Relaxed structures from a DFT study of the asymmetric 52.2° grain boundary (3 -4 0)/(2 -11 10) (Σ75) in CsCl-type RhAl

They can include metastable forms and reference structures, such as a clean host or a free molecule. Learned potentials proposed many of the starting structures, and made any amorphous part.

A form of the boundary (159 Al and 159 Rh atoms), relaxed in r2SCAN:
318
Lattice="8.9356 0 0.0092 -2.9785 14.8927 -0.0034 -2.7222 6.2955 32.5246" pbc="T T T"
Rh 0 0 0
Rh 2.981 -0.001 0.001
Rh 5.988 0.001 0.006
Al -1.498 12.815 0.319
Al 1.478 12.815 0.319
Al 4.457 12.815 0.321
Rh -0.014 10.723 0.595
Rh 2.965 10.723 0.6
Rh 5.947 10.72 0.596
Al -1.492 8.631 0.895
Al 1.484 8.632 0.896
Al 4.459 8.63 0.89
Rh 5.963 6.548 1.188
Rh 0.004 6.556 1.179
Rh 2.984 6.555 1.183
Al 1.502 4.47 1.483
Al 4.48 4.471 1.49
Al 7.459 4.467 1.488
Rh 0.007 2.368 1.753
Rh 2.995 2.372 1.758
Rh 5.966 2.372 1.77
Al -1.487 15.177 2.101
Al 1.482 15.18 2.112
Al 4.458 15.177 2.102
Rh -0.017 13.107 2.39
Rh 2.959 13.109 2.389
Rh 5.944 13.099 2.385
Al -1.508 11.018 2.686
Al 1.457 11.016 2.675
Al 4.455 11.013 2.676
Rh -0.009 8.923 2.973
Rh 2.972 8.921 2.967
Rh 5.947 8.916 2.955
Al -1.467 6.832 3.308
Al 1.488 6.832 3.307
Al 4.479 6.841 3.31
Rh 0.014 4.756 3.522
Rh 3.001 4.78 3.527
Rh 5.982 4.759 3.555
Al 1.514 2.663 3.796
Al 4.51 2.668 3.844
Al 7.453 2.661 3.841
Rh -2.987 15.463 4.141
Rh -0.008 15.469 4.185
Rh 2.962 15.472 4.19
Al 4.429 13.406 4.512
Al -1.504 13.407 4.568
Al 1.43 13.415 4.557
Rh -0.043 11.32 4.737
Rh 2.931 11.312 4.694
Rh 5.923 11.302 4.726
Al -1.549 9.2 5.043
Al 1.507 9.192 5.064
Al 4.461 9.201 5.086
Rh 0.027 7.085 5.36
Rh 2.99 7.13 5.358
Rh 5.988 7.11 5.364
Al 1.518 5.031 5.739
Al 7.512 5.046 5.717
Al 4.526 5.054 5.677
Rh 0.059 2.949 5.779
Rh 3.034 2.968 5.768
Rh 6.019 2.914 5.939
Al 4.468 15.749 6.342
Al -1.544 15.725 6.354
Rh 5.857 13.693 6.542
Al 1.467 15.752 6.456
Rh 2.918 13.707 6.601
Al 4.336 11.614 6.731
Rh -0.041 13.701 6.716
Al 1.426 11.566 6.795
Al -1.576 11.642 6.904
Rh -0.045 9.385 6.961
Rh 2.944 9.474 7.12
Rh 5.927 9.489 7.119
Al 4.523 7.375 7.47
Rh 3.059 5.333 7.69
Al 1.542 7.393 7.732
Al 4.416 3.269 7.8
Rh 0.081 5.34 7.823
Rh 6.07 5.3 7.777
Al 7.801 3.124 7.885
Al -1.478 7.47 7.863
Rh 1.641 2.615 7.986
Rh 2.74 11.942 8.929
Al 4.205 14.087 8.886
Al 1.222 9.854 8.953
Rh -1.305 10.535 9.094
Al 5.191 11.061 9.066
Al 0.163 12.643 9.08
Rh -2.284 13.364 9.208
Rh 1.639 14.742 9.24
Al -0.838 15.459 9.248
Rh -3.395 16.203 9.572
Al 6.042 1.925 9.728
Rh 3.595 2.658 9.948
Al 1.02 3.505 10.03
Al 4.986 4.801 10.025
Rh 7.499 4.109 10.076
Al 0.096 6.209 10.187
Rh 2.55 5.495 10.332
Rh 6.549 6.805 10.374
Al 4.104 7.54 10.519
Rh 1.654 8.19 10.718
Al -0.848 8.808 10.727
Rh 5.613 9.563 10.944
Al 3.174 10.266 10.871
Rh 0.699 10.998 11.072
Al -1.826 11.723 11.136
Rh 4.63 12.382 11.184
Al 2.158 13.09 11.164
Rh -0.332 13.782 11.38
Al -2.832 14.481 11.387
Rh 3.613 15.13 11.539
Al 1.137 15.819 11.605
Al -0.876 2.354 11.839
Rh -1.375 16.548 11.802
Rh 5.587 3.063 12.023
Al 3.084 3.776 12.104
Rh 0.585 4.465 12.275
Al 7.049 5.169 12.292
Rh 4.593 5.831 12.448
Al 2.115 6.516 12.551
Rh -0.369 7.204 12.64
Al 6.108 7.876 12.696
Rh 3.63 8.607 12.856
Al 1.154 9.296 12.91
Rh -1.305 10.001 13.034
Al 5.124 10.7 13.08
Rh 2.645 11.398 13.191
Al 0.159 12.103 13.276
Rh -2.332 12.789 13.382
Al 4.119 13.471 13.434
Rh 1.641 14.172 13.549
Al -0.852 14.874 13.638
Rh -3.349 15.552 13.754
Al 3.12 16.25 13.824
Rh 0.637 16.946 13.968
Al 1.123 2.743 14.058
Rh 7.575 3.445 14.193
Al 5.1 4.138 14.284
Rh 2.617 4.829 14.421
Al 0.129 5.531 14.521
Rh 6.59 6.221 14.619
Al 4.112 6.919 14.701
Rh 1.63 7.614 14.814
Al -0.848 8.308 14.891
Rh 5.615 9.004 14.995
Al 3.128 9.705 15.078
Rh 0.65 10.399 15.189
Al -1.837 11.093 15.268
Rh 4.617 11.788 15.362
Al 2.136 12.482 15.444
Rh -0.348 13.182 15.549
Al -2.834 13.875 15.642
Rh 3.618 14.564 15.734
Al 1.141 15.263 15.828
Rh -1.346 15.958 15.94
Al -3.828 16.654 16.04
Rh 2.629 17.346 16.151
Al 3.123 3.147 16.264
Rh 0.64 3.841 16.376
Al 7.096 4.533 16.487
Rh 4.614 5.23 16.587
Al 2.127 5.924 16.7
Rh -0.35 6.623 16.793
Al 6.103 7.313 16.886
Rh 3.616 8.006 16.979
Al 1.132 8.705 17.084
Rh -1.348 9.4 17.165
Al 5.105 10.095 17.259
Rh 2.618 10.788 17.338
Al 0.14 11.482 17.45
Rh -2.346 12.184 17.533
Al 4.116 12.88 17.637
Rh 1.638 13.574 17.714
Al -0.844 14.269 17.827
Rh -3.321 14.967 17.909
Al 3.14 15.657 18.007
Rh 0.652 16.358 18.107
Al -1.832 17.049 18.243
Rh -4.307 17.743 18.334
Al 2.146 18.444 18.47
Rh 2.631 4.241 18.56
Al 0.148 4.937 18.703
Rh 6.617 5.636 18.773
Al 4.12 6.313 18.89
Rh 1.627 7.015 18.979
Al -0.851 7.716 19.093
Rh 5.6 8.398 19.146
Al 3.109 9.085 19.251
Rh 0.624 9.789 19.337
Al -1.855 10.488 19.448
Rh 4.573 11.186 19.493
Al 2.114 11.891 19.617
Rh -0.362 12.58 19.671
Al -2.84 13.311 19.831
Rh 3.638 13.984 19.887
Al 1.153 14.671 19.977
Rh -1.325 15.357 20.079
Al -3.78 16.019 20.236
Rh 2.683 16.722 20.252
Al 0.184 17.412 20.424
Rh -2.319 18.125 20.505
Rh 4.644 4.64 20.726
Al 4.144 18.834 20.688
Al 2.131 5.368 20.922
Rh -0.344 6.058 20.989
Al 6.1 6.707 21.14
Rh 3.601 7.406 21.147
Rh -1.362 8.806 21.344
Al 1.111 8.097 21.363
Al 5.095 9.464 21.392
Rh 2.569 10.189 21.455
Rh -2.345 11.624 21.584
Al 0.094 10.922 21.657
Al 4.116 12.379 21.8
Rh 1.615 12.998 21.81
Al -0.836 13.648 22.009
Rh -3.281 14.383 22.153
Rh 0.718 15.692 22.195
Al 3.173 14.979 22.34
Al -1.717 16.387 22.502
Rh -4.231 17.079 22.451
Al 2.249 17.682 22.497
Rh -0.327 18.53 22.58
Al -2.774 19.262 22.8
Rh 6.664 4.985 22.956
Al 4.106 5.729 23.279
Rh 1.63 6.445 23.288
Rh 5.552 7.824 23.32
Al 3.105 8.544 23.448
Rh 4.573 10.653 23.434
Al -1.922 10.126 23.461
Al -0.937 7.101 23.642
Rh 0.528 9.245 23.599
Al 2.046 11.333 23.574
Rh 1.627 18.572 24.541
Al -4.533 18.063 24.643
Al 4.746 13.717 24.664
Rh 3.187 15.848 24.705
Al -1.148 17.919 24.728
Al 1.727 13.794 24.795
Rh -2.801 15.888 24.751
Rh 0.21 15.854 24.837
Al -1.254 13.812 25.057
Rh -2.659 11.698 25.408
Rh 0.324 11.713 25.407
Al 4.844 9.546 25.624
Rh 3.313 11.803 25.566
Al 1.842 9.621 25.733
Rh 3.309 7.487 25.812
Al -1.068 9.573 25.796
Rh 0.351 7.48 25.927
Rh -2.589 7.495 25.986
Al 1.801 5.435 26.071
Al -1.2 5.438 26.185
Al 4.812 5.462 26.174
Rh -2.75 18.274 26.588
Rh 3.21 18.239 26.749
Al -4.243 16.142 26.811
Al 1.751 16.157 26.788
Rh 0.235 18.22 26.76
Al -1.258 16.133 26.851
Rh -2.72 14.077 27.164
Rh 0.279 14.058 27.17
Rh 3.241 14.103 27.168
Al -1.193 11.986 27.441
Al 1.761 11.995 27.463
Al 4.817 11.988 27.484
Rh -2.655 9.886 27.802
Rh 0.337 9.876 27.833
Rh 3.311 9.868 27.791
Al -1.16 7.781 28.015
Al 1.839 7.773 27.97
Al 4.772 7.78 27.959
Rh 0.306 5.715 28.338
Rh 3.276 5.718 28.343
Rh 6.255 5.725 28.386
Al -4.184 18.527 28.686
Al -1.242 18.52 28.683
Al 1.755 18.525 28.732
Rh -2.713 16.429 28.973
Rh 0.267 16.408 29.001
Rh 3.254 16.431 29.005
Al -1.211 14.346 29.217
Al 1.78 14.356 29.22
Al 4.735 14.355 29.219
Rh -2.679 12.272 29.573
Rh 0.296 12.267 29.561
Rh 3.277 12.264 29.555
Al 4.776 10.17 29.842
Al -1.186 10.175 29.851
Al 1.811 10.171 29.852
Rh -2.676 8.089 30.142
Rh 0.31 8.078 30.139
Rh 3.285 8.081 30.137
Al -1.19 6.01 30.425
Al 1.786 6.008 30.415
Al 4.755 6.011 30.426
Rh -2.697 18.816 30.758
Rh 0.273 18.815 30.77
Rh 3.261 18.819 30.774
Al -4.191 16.721 31.039
Al -1.212 16.717 31.037
Al 1.766 16.718 31.044
Rh -2.695 14.64 31.34
Rh 0.284 14.632 31.344
Rh 3.264 14.632 31.348
Al -1.191 12.558 31.637
Al 1.784 12.555 31.631
Al 4.76 12.557 31.633
Rh -2.679 10.467 31.932
Rh 0.303 10.465 31.927
Rh 3.282 10.465 31.932
Al -1.189 8.373 32.207
Al 1.791 8.372 32.208
Al 4.766 8.372 32.209

A form of the boundary (149 Al and 149 Rh atoms), relaxed in r2SCAN:
298
Lattice="8.9356 0 0.0002 -2.9785 14.8927 0.0151 3.8632 5.7472 30.4561" pbc="T T T"
Al 1.492 5.345 0.226
Al 4.469 5.348 0.224
Al 7.448 5.348 0.221
Rh 0.005 3.261 0.522
Rh 2.98 3.26 0.521
Rh 5.962 3.267 0.512
Al 1.492 1.177 0.872
Al 4.471 1.177 0.868
Al 7.449 1.181 0.87
Rh -0.002 13.988 1.208
Rh 2.982 13.989 1.22
Rh 5.955 13.989 1.22
Al -1.496 11.916 1.592
Al 1.491 11.914 1.593
Al 4.46 11.916 1.598
Rh 5.95 9.85 1.836
Rh -0.002 9.838 1.851
Rh 2.971 9.845 1.851
Al 1.482 7.759 2.094
Al 4.448 7.758 2.077
Al 7.453 7.758 2.084
Rh 2.97 5.645 2.297
Rh 5.959 5.647 2.292
Rh -0.002 5.651 2.303
Al 1.493 3.535 2.593
Al 4.486 3.537 2.571
Al 7.444 3.543 2.582
Rh 2.991 1.446 2.937
Rh 5.962 1.474 2.931
Rh 8.94 1.461 2.936
Al -1.467 14.267 3.328
Al 1.494 14.267 3.303
Al 4.451 14.279 3.324
Rh 0.001 12.195 3.653
Rh 2.97 12.189 3.692
Rh 5.945 12.204 3.679
Al 4.436 10.155 4.035
Al 7.43 10.152 4.003
Rh 5.935 8.059 4.086
Al 1.497 10.153 4.063
Rh -0.001 8.07 4.17
Rh 2.956 8.074 4.152
Al 4.457 5.934 4.322
Al 7.458 5.948 4.369
Al 1.458 5.953 4.366
Rh 3.025 3.791 4.584
Rh 5.965 3.835 4.626
Rh 8.922 3.828 4.616
Al 1.513 1.716 5.063
Al 4.489 1.713 5.088
Al 7.462 1.751 5.076
Rh 0.048 14.517 5.378
Rh 2.984 14.517 5.353
Rh 5.957 14.547 5.366
Al -1.503 12.477 5.897
Al 1.469 12.506 5.956
Al 4.469 12.468 5.999
Rh -0.041 10.435 6.093
Rh 5.932 10.402 6.095
Al 4.457 8.302 6.233
Al 7.375 8.34 6.217
Rh 2.985 6.18 6.27
Rh 5.906 6.251 6.279
Rh 2.964 10.426 6.263
Rh -0.039 6.247 6.444
Al 1.465 8.339 6.422
Al 1.536 4.049 6.468
Al 4.563 4.115 6.744
Al 7.42 4.075 6.709
Rh 3.057 1.987 7.136
Rh 5.965 2.07 7.069
Rh 8.989 2.113 7.184
Al -1.434 14.893 7.296
Al 4.449 14.958 7.332
Rh -0.079 12.766 8.09
Al 1.519 14.945 8.294
Rh 2.817 4.437 8.405
Al 4.411 6.362 8.411
Rh 5.89 8.472 8.419
Al 7.399 10.588 8.402
Al 9.315 4.957 8.514
Rh 6.947 5.653 8.553
Rh 1.88 7.079 8.611
Al 8.406 7.703 8.611
Al 3.381 9.194 8.613
Rh 0.954 9.875 8.689
Rh 4.887 11.254 8.776
Al 2.404 11.984 8.775
Al 6.349 13.287 9.225
Rh 3.848 13.978 9.415
Rh -0.983 15.372 9.582
Al 5.456 16.079 9.593
Al 3.514 2.512 9.759
Rh 2.932 16.678 9.81
Rh 9.876 3.201 10.097
Al 7.353 3.828 10.087
Rh 4.934 4.689 10.317
Al 2.41 5.431 10.508
Rh 8.865 6.097 10.611
Al 6.366 6.845 10.562
Rh 3.917 7.522 10.621
Al 1.402 8.239 10.695
Rh 7.869 8.918 10.749
Al 5.398 9.604 10.7
Al 0.424 11.02 10.844
Rh 2.906 10.274 10.913
Rh 6.899 11.626 11.072
Al 4.412 12.29 11.141
Rh 1.901 13.002 11.307
Al -0.51 13.698 11.311
Rh 5.926 14.39 11.534
Al 3.401 15.079 11.618
Rh 0.935 15.786 11.783
Al 7.418 16.449 11.869
Al 5.41 2.947 12.036
Rh 4.913 17.143 12.001
Rh 2.932 3.675 12.217
Al 9.374 4.334 12.305
Rh 6.901 5.075 12.436
Al 4.424 5.781 12.489
Rh 1.932 6.515 12.656
Al 8.36 7.221 12.724
Rh 5.893 7.899 12.781
Al 3.406 8.597 12.847
Rh 0.927 9.282 12.955
Al 7.378 9.965 13.011
Rh 4.891 10.633 13.117
Al 2.415 11.359 13.163
Rh -0.07 12.015 13.272
Al 6.402 12.7 13.367
Rh 3.936 13.401 13.5
Al 1.437 14.089 13.573
Rh 7.882 14.773 13.728
Al 5.414 15.476 13.828
Rh 2.933 16.174 13.942
Al 0.452 16.862 14.016
Rh 9.877 2.682 14.145
Al 7.391 3.381 14.245
Rh 4.91 4.08 14.35
Al 2.43 4.785 14.454
Rh 8.884 5.492 14.575
Al 6.392 6.183 14.66
Rh 3.92 6.89 14.759
Al 1.426 7.595 14.888
Rh 7.883 8.271 14.976
Al 5.398 8.961 15.059
Rh 2.92 9.65 15.148
Al 0.443 10.335 15.225
Rh 6.901 11.02 15.302
Al 4.423 11.71 15.392
Rh 1.938 12.399 15.474
Al 8.395 13.075 15.562
Rh 5.901 13.781 15.691
Al 3.429 14.487 15.79
Rh 0.937 15.179 15.876
Al 7.391 15.886 15.996
Rh 4.911 16.591 16.1
Al 2.43 17.29 16.205
Rh 2.922 3.097 16.291
Al 9.369 3.809 16.434
Rh 6.888 4.496 16.508
Al 4.408 5.195 16.622
Rh 1.939 5.898 16.722
Al 8.384 6.582 16.877
Rh 5.885 7.269 16.95
Al 3.419 7.971 17.083
Rh 9.891 8.656 17.178
Al 7.406 9.312 17.287
Rh 4.93 10.038 17.333
Al 2.443 10.706 17.439
Rh 8.894 11.389 17.495
Al 6.416 12.074 17.603
Rh 3.928 12.772 17.669
Al 1.461 13.45 17.726
Rh 7.89 14.155 17.794
Al 5.397 14.89 17.962
Rh 2.92 15.596 18.015
Al 0.447 16.337 18.145
Rh 6.889 16.996 18.234
Rh 4.908 3.527 18.449
Al 4.411 17.724 18.414
Al 2.403 4.222 18.581
Rh 8.886 4.885 18.667
Al 6.42 5.591 18.832
Rh 3.896 6.281 18.916
Al 10.331 6.973 19.139
Rh 7.92 7.669 19.143
Al 5.409 8.381 19.309
Rh 2.922 9.045 19.378
Rh 6.915 10.396 19.537
Al 9.397 9.651 19.606
Rh 1.953 11.753 19.701
Al 4.423 11.067 19.751
Al 8.419 12.432 19.755
Rh 5.904 13.149 19.829
Rh 0.956 14.573 19.84
Al 3.455 13.826 19.888
Al 7.411 15.24 19.943
Rh 4.887 15.981 20.133
Al 2.468 16.843 20.363
Rh -0.055 17.47 20.353
Rh 6.889 3.993 20.64
Al 6.308 18.158 20.691
Al 4.365 4.592 20.857
Rh 10.804 5.299 20.868
Rh 5.974 6.693 21.035
Al 3.472 7.384 21.225
Al 7.417 8.687 21.675
Rh 4.934 9.417 21.674
Rh 8.867 10.796 21.761
Al 6.44 11.477 21.838
Al 1.415 12.968 21.84
Rh 7.941 13.592 21.839
Rh 2.874 15.017 21.897
Al 0.506 15.714 21.936
Al 2.422 10.083 22.048
Rh 3.931 12.199 22.031
Al 5.41 14.309 22.039
Rh 7.004 16.234 22.045
Al 8.302 5.726 22.157
Rh 9.9 7.905 22.36
Al 5.372 5.712 23.118
Al 11.255 5.778 23.154
Rh 0.832 18.558 23.267
Rh 6.764 18.684 23.314
Rh 3.856 18.601 23.381
Al 2.401 16.596 23.741
Al 5.258 16.556 23.706
Al 8.356 12.332 24.028
Rh 9.86 14.424 24.006
Al 8.285 16.622 23.982
Rh 6.857 10.245 24.187
Al 2.446 12.331 24.234
Al 5.364 12.369 24.217
Rh 3.915 14.42 24.171
Rh 6.836 14.491 24.18
Rh 9.862 10.236 24.357
Rh 3.889 10.269 24.355
Al 5.352 8.203 24.451
Al 8.352 8.165 24.494
Al 11.324 8.193 24.553
Rh 3.864 6.123 25.084
Rh 6.837 6.154 25.098
Rh 9.773 6.153 25.073
Al 2.359 18.92 25.374
Al 5.332 18.957 25.362
Al 8.308 18.955 25.387
Rh 0.899 16.843 25.835
Rh 3.856 16.836 25.824
Rh 6.796 16.88 25.866
Al 2.363 14.723 26.081
Al 5.364 14.737 26.128
Al 8.363 14.718 26.085
Rh 6.865 12.597 26.298
Rh 9.822 12.601 26.281
Al 2.391 10.519 26.447
Al 5.385 10.516 26.415
Al 8.324 10.518 26.387
Rh 3.886 12.612 26.365
Rh 3.876 8.467 26.772
Rh 6.851 8.481 26.758
Rh 9.82 8.476 26.797
Al 5.37 6.392 27.126
Al 8.327 6.404 27.147
Al 11.288 6.404 27.123
Rh 0.881 19.21 27.514
Rh 3.86 19.197 27.519
Rh 6.83 19.225 27.513
Al 2.377 17.128 27.868
Al 5.335 17.133 27.879
Al 8.328 17.136 27.857
Rh 9.823 15.02 28.148
Rh 3.862 15.024 28.158
Rh 6.851 15.025 28.154
Al 2.368 12.913 28.366
Al 5.373 12.913 28.373
Al 8.339 12.912 28.357
Rh 3.871 10.82 28.614
Rh 6.85 10.826 28.599
Rh 9.824 10.833 28.6
Al 5.361 8.755 28.852
Al 8.33 8.757 28.857
Al 11.317 8.755 28.858
Rh 3.866 6.682 29.23
Rh 6.839 6.681 29.23
Rh 9.823 6.683 29.242
Al 2.372 19.49 29.58
Al 5.35 19.493 29.583
Al 8.329 19.494 29.579
Rh 3.859 17.404 29.938
Rh 6.841 17.411 29.929
Rh 9.816 17.41 29.928
Al 2.373 15.323 30.229
Al 5.352 15.323 30.226
Al 8.33 15.326 30.225
Rh 3.865 13.193 30.456
Rh 6.842 13.194 30.456
Rh 9.819 13.226 30.45
